Relaxed structures: R-3m KErTe2(10-14) on P42/mnm TiO2(100)

2 cells of KErTe2(10-14) on 6 of TiO2(100), with [1-210] along [001]; the film is strained by +0.2% and −4.3% in the plane and +1.0% along its normal. The learned potential PET-MAD placed the film on the substrate, for up to three pairs of terminations. DFT then relaxed up to 6 Å on each side of the interface, with the rest of the substrate held and the rest of the film rigid, and the same atoms of each slab alone.

The interface (12 Er, 12 K, 96 O, 24 Te and 48 Ti atoms), relaxed in r2SCAN+rVV10:
192
Lattice="8.8722 0 0 0 9.175 0 0 0 50.4" pbc="T T F"
O 2.956 1.715 6.693
O 5.913 1.715 6.693
O 8.87 1.715 6.693
O 2.956 6.302 6.693
O 5.913 6.302 6.693
O 8.87 6.302 6.693
Ti 1.475 2.211 7.668
Ti 4.433 2.211 7.668
Ti 7.39 2.211 7.668
Ti 1.475 6.798 7.668
Ti 4.433 6.798 7.668
Ti 7.39 6.798 7.668
O 0.003 3.413 8.45
O 2.96 3.413 8.45
O 5.918 3.413 8.45
O 0.003 8 8.45
O 2.96 8 8.45
O 5.918 8 8.45
O 1.48 1.005 9.036
O 4.437 1.005 9.036
O 7.394 1.005 9.036
O 1.48 5.592 9.036
O 4.437 5.592 9.036
O 7.394 5.592 9.036
Ti 2.948 4.555 9.91
Ti 5.905 4.555 9.91
Ti 8.863 4.555 9.91
Ti 2.948 9.142 9.91
Ti 5.905 9.142 9.91
Ti 8.863 9.142 9.91
O 1.478 3.74 10.805
O 4.436 3.74 10.805
O 7.393 3.74 10.805
O 1.478 8.327 10.805
O 4.436 8.327 10.805
O 7.393 8.327 10.805
O 0.001 1.45 11.319
O 2.958 1.45 11.319
O 5.915 1.45 11.319
O 0.001 6.037 11.319
O 2.958 6.037 11.319
O 5.915 6.037 11.319
Ti 1.479 2.294 12.223
Ti 4.436 2.294 12.223
Ti 7.394 2.294 12.223
Ti 1.479 6.881 12.223
Ti 4.436 6.881 12.223
Ti 7.394 6.881 12.223
O 0 3.192 13.121
O 2.957 3.192 13.121
O 5.915 3.192 13.121
O 0 7.779 13.121
O 2.957 7.779 13.121
O 5.915 7.779 13.121
O 1.479 0.898 13.619
O 4.436 0.898 13.619
O 7.394 0.898 13.619
O 1.479 5.485 13.619
O 4.436 5.485 13.619
O 7.394 5.485 13.619
Ti 0 0 14.517
Ti 2.957 0 14.517
Ti 5.915 0 14.517
Ti 0 4.588 14.517
Ti 2.957 4.588 14.517
Ti 5.915 4.588 14.517
O 1.479 3.689 15.415
O 4.436 3.689 15.415
O 7.394 3.689 15.415
O 1.479 8.277 15.415
O 4.436 8.277 15.415
O 7.394 8.277 15.415
O 0 1.396 15.913
O 2.957 1.396 15.913
O 5.915 1.396 15.913
O 0 5.983 15.913
O 2.957 5.983 15.913
O 5.915 5.983 15.913
Ti 1.479 2.294 16.811
Ti 4.436 2.294 16.811
Ti 7.394 2.294 16.811
Ti 1.479 6.881 16.811
Ti 4.436 6.881 16.811
Ti 7.394 6.881 16.811
O 0 3.192 17.709
O 2.957 3.192 17.709
O 5.915 3.192 17.709
O 0 7.779 17.709
O 2.957 7.779 17.709
O 5.915 7.779 17.709
O 1.479 0.898 18.207
O 4.436 0.898 18.207
O 7.394 0.898 18.207
O 1.479 5.485 18.207
O 4.436 5.485 18.207
O 7.394 5.485 18.207
Ti 0 0 19.105
Ti 2.957 0 19.105
Ti 5.915 0 19.105
Ti 0 4.588 19.105
Ti 2.957 4.588 19.105
Ti 5.915 4.588 19.105
O 1.489 3.7 19.995
O 4.436 3.727 20.02
O 7.383 3.7 19.995
O 1.48 8.3 19.979
O 4.436 8.321 19.996
O 7.392 8.3 19.979
O -0.001 1.391 20.538
O 2.979 6.022 20.528
O 5.893 6.022 20.528
O 2.974 1.425 20.559
O 5.898 1.425 20.559
O 0 5.959 20.556
Ti 1.546 6.883 21.333
Ti 7.326 6.883 21.333
Ti 1.49 2.24 21.403
Ti 7.381 2.24 21.404
Ti 4.436 2.248 21.505
Ti 4.437 6.98 21.559
O 0 3.311 22.179
O 0 7.87 22.158
O 2.955 7.912 22.273
O 5.917 7.912 22.274
O 2.942 3.311 22.355
O 5.929 3.311 22.355
O 1.47 1.089 22.882
O 4.436 1.115 22.948
O 7.402 1.089 22.883
O 1.553 5.708 22.872
O 7.318 5.708 22.872
O 4.436 5.648 22.953
Ti -0.001 4.659 23.365
Ti 0 9.037 23.508
Ti 2.92 4.535 23.703
Ti 5.95 4.535 23.704
Ti 2.907 9.17 23.87
Ti 5.964 9.171 23.872
O 1.408 8.328 24.486
O 7.463 8.328 24.486
O 1.301 3.999 24.583
O 7.57 3.999 24.583
O 4.436 8.435 24.607
O 4.435 3.966 24.733
Te 2.331 1.478 26.419
Te 6.538 1.479 26.419
Er 8.871 3.577 26.413
Er 4.434 3.595 26.921
K 8.87 8.139 26.855
Te 2.221 5.644 27.121
Te 6.646 5.644 27.12
K 4.434 8.11 27.153
Te 8.869 3.307 29.696
Te 4.433 3.307 29.968
K 2.205 0.801 30.066
K 6.66 0.8 30.066
Er 2.189 5.358 30.139
Er 6.675 5.358 30.139
Te 4.432 7.439 30.421
Te 8.868 7.453 30.367
Te 2.215 5.175 33.197
Te 6.651 5.175 33.197
K 4.432 2.704 33.408
K 8.868 2.704 33.408
Er 4.433 7.291 33.409
Er 8.869 7.291 33.409
Te 2.214 0.232 33.623
Te 6.65 0.232 33.623
Te 4.433 7.134 36.474
Te 8.869 7.134 36.474
Er 2.215 0.074 36.686
Er 6.651 0.074 36.686
K 2.214 4.662 36.685
K 6.65 4.662 36.685
Te 4.432 2.19 36.9
Te 8.868 2.19 36.9
Te 2.213 9.136 39.806
Te 6.649 9.136 39.806
Er 4.431 2.031 40.005
Er 8.867 2.031 40.005
Te 2.212 4.16 40.041
Te 6.649 4.16 40.041
K 4.431 6.661 40.026
K 8.868 6.661 40.026
Er 2.214 4.19 43.02
Er 6.65 4.19 43.02
Te 4.434 2.06 43.11
Te 8.87 2.06 43.11
K 2.218 8.676 43.376
K 6.654 8.676 43.376
Te 4.434 6.121 43.587
Te 8.87 6.121 43.587

The strained slab of R-3m KErTe2(10-14) alone (12 Er, 12 K and 24 Te atoms), relaxed in r2SCAN+rVV10:
48
Lattice="8.8722 0 0 0 9.175 0 0 0 30.24" pbc="T T F"
Te 2.21 1.423 6.631
Te 6.646 1.423 6.633
K 4.428 8.007 6.74
K 8.865 8.006 6.741
Te 2.21 5.432 7.125
Te 6.646 5.432 7.125
Er 4.428 3.332 7.22
Er 8.864 3.332 7.22
K 2.21 0.813 10.137
K 6.646 0.813 10.141
Te 4.428 3.347 10.149
Te 8.864 3.347 10.149
Er 2.21 5.454 10.204
Er 6.646 5.454 10.204
Te 4.428 7.498 10.392
Te 8.864 7.498 10.392
Te 2.211 5.29 13.268
Te 6.647 5.29 13.268
K 4.428 2.819 13.479
K 8.864 2.819 13.479
Er 4.429 7.406 13.48
Er 8.865 7.406 13.48
Te 2.21 0.347 13.694
Te 6.646 0.347 13.694
Te 4.429 7.249 16.545
Te 8.865 7.249 16.545
Er 2.211 0.19 16.757
Er 6.647 0.19 16.757
K 2.21 4.777 16.756
K 6.646 4.777 16.756
Te 4.428 2.305 16.971
Te 8.864 2.305 16.971
Te 2.209 0.076 19.876
Te 6.645 0.076 19.876
Er 4.427 2.146 20.076
Er 8.863 2.146 20.076
Te 2.208 4.275 20.111
Te 6.645 4.275 20.111
K 4.428 6.776 20.097
K 8.864 6.776 20.097
Er 2.21 4.305 23.091
Er 6.646 4.305 23.091
Te 4.43 2.175 23.181
Te 8.866 2.175 23.181
K 2.214 8.792 23.447
K 6.65 8.792 23.447
Te 4.43 6.236 23.658
Te 8.866 6.236 23.658
